Relaxed structures from a DFT study of P at the Σ13 (31-40)[0001] symmetric tilt grain boundary in hcp Ru

They can include metastable forms and reference structures, such as a clean host or a free molecule. Learned potentials proposed many of the starting structures, and made any amorphous part.

A periodic cell (1 P and 143 Ru atoms), relaxed in r2SCAN with the first 24 atoms held:
144
Lattice="8.5247 0 0 4.2623 9.7498 0 0 0 23.9904" pbc="T T T"
Ru 3.197 2.252 0.565
Ru 7.459 2.252 0.565
Ru 5.328 8.077 0.669
Ru 9.591 8.077 0.669
Ru 7.459 9.561 0.87
Ru 11.722 9.561 0.87
Ru 5.328 5.434 0.982
Ru 9.591 5.434 0.982
Ru 3.197 6.902 1.822
Ru 7.459 6.902 1.822
Ru 5.328 2.799 1.96
Ru 9.591 2.799 1.96
Ru 5.328 7.674 22.031
Ru 9.591 7.674 22.031
Ru 3.197 2.027 22.169
Ru 7.459 2.027 22.169
Ru 1.066 0.559 23.008
Ru 5.328 0.559 23.008
Ru 3.197 4.686 23.12
Ru 7.459 4.686 23.12
Ru 5.328 3.202 23.321
Ru 9.591 3.202 23.321
Ru 3.197 7.127 23.426
Ru 7.459 7.127 23.426
Ru 3.196 4.314 2.215
Ru 7.459 4.313 2.216
Ru 1.066 0.195 2.476
Ru 5.327 0.197 2.476
Ru 3.196 1.64 3.04
Ru 7.46 1.641 3.039
Ru 5.327 7.29 3.232
Ru 9.591 7.29 3.232
Ru 7.459 8.798 3.568
Ru 11.722 8.8 3.566
Ru 5.328 4.686 3.739
Ru 9.591 4.687 3.74
Ru 3.199 6.152 4.316
Ru 7.459 6.155 4.317
Ru 1.065 2.057 4.53
Ru 5.327 2.056 4.527
Ru 3.196 3.559 4.859
Ru 7.459 3.56 4.856
Ru 5.334 9.196 5.067
Ru 9.586 9.195 5.067
Ru 3.194 0.933 5.62
Ru 7.458 0.929 5.626
Ru 5.333 6.56 5.814
Ru 9.589 6.562 5.809
Ru 7.459 8.066 6.165
Ru 11.726 8.069 6.158
Ru 5.325 3.955 6.368
Ru 9.593 3.957 6.374
Ru 3.196 5.446 6.923
Ru 7.464 5.429 6.912
Ru 1.066 1.33 7.131
Ru 5.319 1.335 7.128
Ru 3.194 2.835 7.472
Ru 7.456 2.833 7.459
Ru 9.588 8.479 7.646
Ru 5.338 8.476 7.663
Ru 7.45 0.191 8.177
Ru 3.201 0.197 8.251
Ru 5.331 5.816 8.405
Ru 9.589 5.824 8.422
Ru 7.492 7.327 8.737
Ru 11.722 7.334 8.709
Ru 5.314 3.249 8.958
Ru 9.591 3.24 8.959
Ru 3.196 4.722 9.533
Ru 7.461 4.661 9.533
Ru 1.033 0.536 9.783
Ru 5.296 0.532 9.753
Ru 3.177 2.078 10.047
Ru 7.438 2.063 10.018
Ru 5.417 7.694 10.143
Ru 9.566 7.782 10.164
Ru 7.465 9.205 11.005
Ru 5.289 5.096 11.145
Ru 9.627 5.093 11.13
Ru 7.46 6.532 11.334
Ru 3.195 6.751 11.312
P 12.316 9.174 11.339
Ru 5.339 2.613 11.421
Ru 9.563 2.637 11.433
Ru 5.379 7.463 12.579
Ru 9.547 7.485 12.574
Ru 7.427 1.589 12.656
Ru 3.195 1.676 12.664
Ru 5.277 0.123 12.896
Ru 1.11 0.191 12.933
Ru 3.195 4.334 12.961
Ru 7.458 4.272 12.957
Ru 5.321 2.838 13.81
Ru 9.593 2.831 13.817
Ru 3.194 6.94 13.961
Ru 7.469 6.92 13.974
Ru 5.323 5.416 14.213
Ru 9.598 5.413 14.216
Ru 7.483 9.543 14.519
Ru 11.716 9.54 14.528
Ru 5.337 8.102 15.046
Ru 9.598 8.087 15.052
Ru 3.198 2.455 15.229
Ru 7.457 2.45 15.223
Ru 1.065 0.95 15.59
Ru 5.33 0.952 15.584
Ru 7.461 5.047 15.748
Ru 3.201 5.06 15.747
Ru 5.33 3.582 16.318
Ru 9.591 3.583 16.316
Ru 7.46 7.687 16.535
Ru 11.727 7.684 16.536
Ru 5.331 6.181 16.865
Ru 9.59 6.178 16.868
Ru 7.46 0.55 17.084
Ru 3.2 0.554 17.082
Ru 5.331 8.818 17.626
Ru 9.591 8.815 17.623
Ru 3.198 3.182 17.816
Ru 7.461 3.18 17.816
Ru 1.067 1.678 18.181
Ru 5.329 1.678 18.179
Ru 3.199 5.791 18.375
Ru 7.46 5.789 18.376
Ru 5.33 4.309 18.916
Ru 9.592 4.309 18.916
Ru 7.461 8.425 19.137
Ru 11.724 8.425 19.134
Ru 5.33 6.92 19.463
Ru 9.592 6.92 19.463
Ru 3.198 1.274 19.676
Ru 7.46 1.275 19.674
Ru 9.592 9.557 20.25
Ru 5.33 9.557 20.251
Ru 3.198 3.918 20.416
Ru 7.461 3.917 20.415
Ru 1.067 2.41 20.759
Ru 5.329 2.41 20.758
Ru 3.198 6.51 20.954
Ru 7.46 6.51 20.953
Ru 5.329 5.066 21.511
Ru 9.591 5.066 21.512
Ru 7.461 9.188 21.776
Ru 11.722 9.188 21.777

A slab (1 P and 143 Ru atoms, net moment 2 μB), relaxed in r2SCAN with the first 24 atoms held:
144
Lattice="8.5247 0 0 4.2623 9.7498 0 0 0 35.93" pbc="T T F"
Ru 5.33 7.684 16.009
Ru 9.592 7.684 16.009
Ru 3.198 2.045 16.14
Ru 7.461 2.045 16.14
Ru 1.067 0.569 16.972
Ru 5.33 0.569 16.972
Ru 3.198 4.705 17.089
Ru 7.461 4.705 17.089
Ru 5.33 3.214 17.297
Ru 9.592 3.214 17.297
Ru 3.198 7.139 17.406
Ru 7.461 7.139 17.406
Ru 3.198 2.265 18.526
Ru 7.461 2.265 18.526
Ru 5.33 8.091 18.634
Ru 9.592 8.091 18.634
Ru 7.461 9.581 18.842
Ru 11.723 9.581 18.842
Ru 5.33 5.447 18.957
Ru 9.592 5.447 18.957
Ru 3.198 6.922 19.791
Ru 7.461 6.922 19.791
Ru 5.33 2.812 19.922
Ru 9.592 2.812 19.922
P 1.066 1.819 5.525
Ru 5.328 7.463 6.502
Ru 9.59 7.529 6.498
Ru 3.172 1.68 6.676
Ru 7.485 1.68 6.675
Ru 5.329 9.725 6.982
Ru 5.329 0.061 7.052
Ru 3.221 4.286 7.252
Ru 7.435 4.286 7.252
Ru 5.329 2.826 7.63
Ru 9.591 2.88 7.665
Ru 3.19 6.955 7.872
Ru 7.465 6.955 7.873
Ru 5.329 5.447 8.284
Ru 9.591 5.446 8.271
Ru 7.445 9.543 8.481
Ru 11.735 9.543 8.482
Ru 5.328 8.044 9.008
Ru 9.59 8.089 8.982
Ru 3.196 2.478 9.131
Ru 7.462 2.478 9.131
Ru 1.067 0.97 9.568
Ru 5.328 0.976 9.553
Ru 3.197 5.076 9.765
Ru 7.462 5.076 9.766
Ru 5.328 3.579 10.222
Ru 9.591 3.589 10.251
Ru 7.464 7.693 10.489
Ru 11.718 7.693 10.488
Ru 5.329 6.189 10.868
Ru 9.592 6.194 10.858
Ru 3.197 0.566 11.066
Ru 7.46 0.566 11.065
Ru 5.328 8.829 11.57
Ru 9.591 8.834 11.576
Ru 3.201 3.192 11.777
Ru 7.457 3.192 11.777
Ru 1.067 1.684 12.143
Ru 5.329 1.682 12.146
Ru 3.197 5.812 12.37
Ru 7.461 5.813 12.37
Ru 5.328 4.321 12.872
Ru 9.591 4.322 12.874
Ru 7.458 8.443 13.089
Ru 11.724 8.443 13.089
Ru 5.329 6.936 13.445
Ru 9.591 6.94 13.442
Ru 3.197 1.294 13.645
Ru 7.461 1.294 13.645
Ru 5.329 9.573 14.225
Ru 9.591 9.572 14.222
Ru 3.197 3.931 14.374
Ru 7.46 3.931 14.375
Ru 1.067 2.426 14.729
Ru 5.33 2.424 14.729
Ru 3.197 6.53 14.93
Ru 7.461 6.53 14.93
Ru 5.329 5.078 15.479
Ru 9.592 5.079 15.479
Ru 7.461 9.199 15.754
Ru 11.722 9.199 15.754
Ru 3.197 4.327 20.182
Ru 7.461 4.327 20.183
Ru 1.067 0.205 20.451
Ru 5.329 0.206 20.453
Ru 3.198 1.656 21
Ru 7.46 1.656 21
Ru 5.33 7.303 21.202
Ru 9.592 7.299 21.2
Ru 7.462 8.81 21.553
Ru 11.721 8.81 21.553
Ru 5.329 4.698 21.71
Ru 9.592 4.696 21.72
Ru 3.197 6.169 22.283
Ru 7.46 6.169 22.283
Ru 1.067 2.065 22.491
Ru 5.329 2.066 22.489
Ru 3.196 3.569 22.844
Ru 7.463 3.569 22.844
Ru 5.329 9.201 23.054
Ru 9.591 9.197 23.062
Ru 3.196 0.939 23.557
Ru 7.462 0.938 23.558
Ru 5.329 6.564 23.778
Ru 9.591 6.56 23.77
Ru 7.458 8.069 24.158
Ru 11.725 8.069 24.158
Ru 9.591 3.944 24.383
Ru 5.329 3.956 24.357
Ru 3.196 5.439 24.849
Ru 7.462 5.44 24.849
Ru 1.067 1.316 25.077
Ru 5.329 1.314 25.058
Ru 3.193 2.817 25.463
Ru 7.465 2.816 25.463
Ru 5.328 8.476 25.711
Ru 9.591 8.457 25.7
Ru 3.204 0.208 26.152
Ru 7.454 0.209 26.152
Ru 5.329 5.836 26.357
Ru 9.591 5.832 26.382
Ru 7.455 7.331 26.785
Ru 11.727 7.331 26.785
Ru 5.329 3.214 26.949
Ru 9.59 3.206 26.992
Ru 3.201 4.668 27.428
Ru 7.455 4.668 27.428
Ru 5.329 0.557 27.646
Ru 1.066 0.59 27.656
Ru 3.237 2.062 28.036
Ru 7.418 2.062 28.037
Ru 5.328 7.736 28.266
Ru 9.591 7.67 28.286
Ru 7.469 9.16 28.65
Ru 11.713 9.159 28.651
Ru 5.329 4.935 28.887
Ru 9.591 5.071 28.857
Ru 3.252 6.585 29.238
Ru 7.404 6.585 29.238
Ru 5.328 2.606 29.422

A slab (1 P and 143 Ru atoms, net moment 3.4 μB), relaxed in r2SCAN with the first 24 atoms held:
144
Lattice="8.5247 0 0 4.2623 9.7498 0 0 0 35.93" pbc="T T F"
Ru 5.33 7.684 16.009
Ru 9.592 7.684 16.009
Ru 3.198 2.045 16.14
Ru 7.461 2.045 16.14
Ru 1.067 0.569 16.972
Ru 5.33 0.569 16.972
Ru 3.198 4.705 17.089
Ru 7.461 4.705 17.089
Ru 5.33 3.214 17.297
Ru 9.592 3.214 17.297
Ru 3.198 7.139 17.406
Ru 7.461 7.139 17.406
Ru 3.198 2.265 18.526
Ru 7.461 2.265 18.526
Ru 5.33 8.091 18.634
Ru 9.592 8.091 18.634
Ru 7.461 9.581 18.842
Ru 11.723 9.581 18.842
Ru 5.33 5.447 18.957
Ru 9.592 5.447 18.957
Ru 3.198 6.922 19.791
Ru 7.461 6.922 19.791
Ru 5.33 2.812 19.922
Ru 9.592 2.812 19.922
Ru 5.329 7.522 6.5
Ru 9.59 7.522 6.5
Ru 3.197 1.688 6.7
Ru 7.46 1.689 6.7
Ru 1.067 0.05 7.06
Ru 5.328 0.05 7.06
Ru 3.198 4.258 7.247
Ru 7.46 4.258 7.247
Ru 5.329 2.834 7.649
Ru 9.591 2.834 7.649
Ru 3.196 6.953 7.861
Ru 7.459 6.953 7.862
Ru 5.329 5.445 8.272
Ru 9.592 5.445 8.272
Ru 7.46 9.542 8.495
Ru 11.722 9.543 8.494
Ru 5.328 8.072 8.981
Ru 9.591 8.072 8.981
Ru 3.198 2.461 9.141
Ru 7.46 2.462 9.142
Ru 1.067 0.969 9.569
Ru 5.329 0.968 9.569
Ru 3.198 5.079 9.764
Ru 7.461 5.079 9.764
Ru 5.329 3.585 10.224
Ru 9.591 3.585 10.224
Ru 7.46 7.688 10.482
Ru 11.723 7.688 10.482
Ru 5.33 6.185 10.864
Ru 9.592 6.185 10.864
Ru 3.198 0.563 11.078
Ru 7.46 0.563 11.079
Ru 5.328 8.826 11.578
Ru 9.591 8.827 11.578
Ru 3.198 3.193 11.772
Ru 7.46 3.193 11.772
Ru 1.067 1.683 12.152
Ru 5.329 1.683 12.152
Ru 3.198 5.81 12.367
Ru 7.46 5.81 12.367
Ru 5.329 4.322 12.872
Ru 9.591 4.322 12.873
Ru 7.46 8.441 13.09
Ru 11.722 8.441 13.09
Ru 5.329 6.936 13.441
Ru 9.592 6.936 13.441
Ru 3.198 1.294 13.648
Ru 7.46 1.294 13.648
Ru 5.329 9.572 14.221
Ru 9.591 9.572 14.221
Ru 3.198 3.932 14.377
Ru 7.46 3.932 14.377
Ru 1.067 2.424 14.729
Ru 5.33 2.424 14.73
Ru 3.198 6.527 14.931
Ru 7.46 6.527 14.931
Ru 5.329 5.077 15.48
Ru 9.592 5.077 15.479
Ru 7.461 9.199 15.752
Ru 11.723 9.199 15.752
Ru 3.198 4.327 20.182
Ru 7.46 4.327 20.182
Ru 1.067 0.203 20.452
Ru 5.329 0.205 20.453
Ru 3.198 1.654 21.002
Ru 7.461 1.654 21.002
Ru 5.329 7.302 21.202
Ru 9.592 7.299 21.202
Ru 7.461 8.808 21.554
Ru 11.721 8.809 21.555
Ru 5.329 4.696 21.713
Ru 9.592 4.694 21.716
Ru 3.198 6.169 22.283
Ru 7.46 6.169 22.283
Ru 1.067 2.061 22.495
Ru 5.329 2.061 22.493
Ru 3.199 3.565 22.838
Ru 7.459 3.565 22.838
Ru 5.329 9.199 23.055
Ru 9.591 9.2 23.062
Ru 3.196 0.937 23.569
Ru 7.462 0.936 23.57
Ru 5.329 6.565 23.782
Ru 9.592 6.567 23.773
Ru 7.46 8.072 24.159
Ru 11.723 8.073 24.16
Ru 9.591 3.956 24.335
Ru 5.329 3.952 24.355
Ru 3.194 5.441 24.85
Ru 7.464 5.441 24.849
Ru 1.067 1.313 25.079
Ru 5.329 1.311 25.074
Ru 3.197 2.819 25.46
Ru 7.461 2.819 25.46
Ru 5.328 8.464 25.706
Ru 9.591 8.462 25.7
Ru 3.196 0.203 26.172
Ru 7.463 0.205 26.173
Ru 5.329 5.84 26.363
Ru 9.591 5.822 26.393
Ru 7.46 7.329 26.785
Ru 11.722 7.328 26.786
Ru 9.591 3.245 26.915
Ru 5.329 3.204 26.951
Ru 3.219 4.69 27.415
Ru 7.438 4.691 27.414
Ru 1.067 0.549 27.692
Ru 5.329 0.562 27.662
Ru 3.208 2.072 28.084
Ru 7.448 2.072 28.085
Ru 5.328 7.717 28.279
Ru 9.591 7.693 28.287
Ru 7.483 9.114 28.674
Ru 11.7 9.114 28.674
Ru 5.329 4.939 28.896
Ru 9.59 4.997 28.899
P 9.591 2.581 29.139
Ru 3.213 6.564 29.232
Ru 7.444 6.565 29.232
Ru 5.327 2.639 29.434

A slab (1 P and 144 Ru atoms, net moment 0.7 μB), relaxed in r2SCAN with the first 24 atoms held:
145
Lattice="8.5247 0 0 4.2623 9.7498 0 0 0 35.93" pbc="T T F"
Ru 5.33 7.684 16.009
Ru 9.592 7.684 16.009
Ru 3.198 2.045 16.14
Ru 7.461 2.045 16.14
Ru 1.067 0.569 16.972
Ru 5.33 0.569 16.972
Ru 3.198 4.705 17.089
Ru 7.461 4.705 17.089
Ru 5.33 3.214 17.297
Ru 9.592 3.214 17.297
Ru 3.198 7.139 17.406
Ru 7.461 7.139 17.406
Ru 3.198 2.265 18.526
Ru 7.461 2.265 18.526
Ru 5.33 8.091 18.634
Ru 9.592 8.091 18.634
Ru 7.461 9.581 18.842
Ru 11.723 9.581 18.842
Ru 5.33 5.447 18.957
Ru 9.592 5.447 18.957
Ru 3.198 6.922 19.791
Ru 7.461 6.922 19.791
Ru 5.33 2.812 19.922
Ru 9.592 2.812 19.922
Ru 5.328 7.522 6.499
Ru 9.591 7.522 6.499
Ru 3.197 1.688 6.7
Ru 7.46 1.688 6.7
Ru 1.067 0.05 7.06
Ru 5.329 0.05 7.06
Ru 3.198 4.258 7.247
Ru 7.46 4.258 7.247
Ru 5.329 2.834 7.649
Ru 9.591 2.834 7.649
Ru 3.196 6.953 7.862
Ru 7.459 6.953 7.862
Ru 5.329 5.445 8.272
Ru 9.592 5.445 8.272
Ru 7.46 9.543 8.494
Ru 11.722 9.543 8.494
Ru 5.329 8.072 8.981
Ru 9.591 8.072 8.981
Ru 3.198 2.462 9.142
Ru 7.46 2.462 9.142
Ru 1.067 0.969 9.569
Ru 5.329 0.969 9.569
Ru 3.198 5.079 9.764
Ru 7.461 5.079 9.764
Ru 5.329 3.585 10.224
Ru 9.591 3.585 10.224
Ru 7.46 7.689 10.482
Ru 11.723 7.689 10.482
Ru 5.329 6.185 10.864
Ru 9.592 6.186 10.864
Ru 3.198 0.563 11.078
Ru 7.46 0.563 11.078
Ru 5.329 8.827 11.578
Ru 9.591 8.827 11.578
Ru 3.198 3.193 11.771
Ru 7.46 3.193 11.771
Ru 1.067 1.683 12.152
Ru 5.329 1.683 12.152
Ru 3.198 5.81 12.367
Ru 7.46 5.81 12.367
Ru 5.329 4.322 12.872
Ru 9.591 4.322 12.872
Ru 7.46 8.441 13.09
Ru 11.722 8.441 13.09
Ru 5.329 6.936 13.441
Ru 9.592 6.936 13.441
Ru 3.198 1.294 13.648
Ru 7.46 1.294 13.648
Ru 5.329 9.572 14.221
Ru 9.592 9.572 14.222
Ru 3.198 3.932 14.377
Ru 7.46 3.932 14.377
Ru 1.067 2.425 14.729
Ru 5.33 2.425 14.73
Ru 3.198 6.528 14.93
Ru 7.46 6.527 14.93
Ru 5.329 5.077 15.479
Ru 9.592 5.077 15.479
Ru 7.46 9.199 15.752
Ru 11.723 9.199 15.752
Ru 3.198 4.327 20.176
Ru 7.46 4.327 20.177
Ru 1.067 0.205 20.453
Ru 5.329 0.206 20.453
Ru 3.199 1.657 21.001
Ru 7.459 1.657 21.001
Ru 5.33 7.3 21.202
Ru 9.592 7.303 21.202
Ru 7.46 8.808 21.557
Ru 11.722 8.808 21.557
Ru 5.329 4.699 21.709
Ru 9.591 4.7 21.706
Ru 3.197 6.17 22.286
Ru 7.461 6.17 22.286
Ru 1.067 2.063 22.487
Ru 5.329 2.067 22.489
Ru 3.196 3.57 22.842
Ru 7.462 3.57 22.842
Ru 5.328 9.198 23.06
Ru 9.591 9.199 23.057
Ru 3.198 0.939 23.561
Ru 7.46 0.939 23.561
Ru 5.33 6.559 23.785
Ru 9.592 6.561 23.788
Ru 7.457 8.069 24.155
Ru 11.726 8.068 24.155
Ru 5.329 3.96 24.355
Ru 9.591 3.956 24.361
Ru 3.197 5.442 24.866
Ru 7.46 5.443 24.866
Ru 1.067 1.316 25.063
Ru 5.329 1.32 25.073
Ru 3.202 2.82 25.443
Ru 7.456 2.82 25.443
Ru 5.329 8.456 25.709
Ru 9.591 8.465 25.68
Ru 3.2 0.203 26.166
Ru 7.459 0.203 26.166
Ru 9.591 5.846 26.363
Ru 5.329 5.852 26.378
Ru 7.463 7.354 26.8
Ru 11.72 7.354 26.8
Ru 5.328 3.216 26.949
Ru 9.591 3.171 26.923
Ru 3.183 4.67 27.45
Ru 7.473 4.669 27.45
Ru 1.067 0.574 27.647
Ru 5.329 0.572 27.66
Ru 3.202 2.081 28.059
Ru 7.453 2.081 28.059
Ru 5.329 7.701 28.302
Ru 9.591 7.756 28.266
Ru 7.435 9.162 28.679
Ru 11.746 9.162 28.679
Ru 5.329 4.936 28.88
Ru 9.591 4.852 28.949
Ru 3.172 6.555 29.256
Ru 7.485 6.556 29.257
Ru 9.591 2.588 29.429
Ru 5.328 2.654 29.433
P 9.591 6.696 30.406
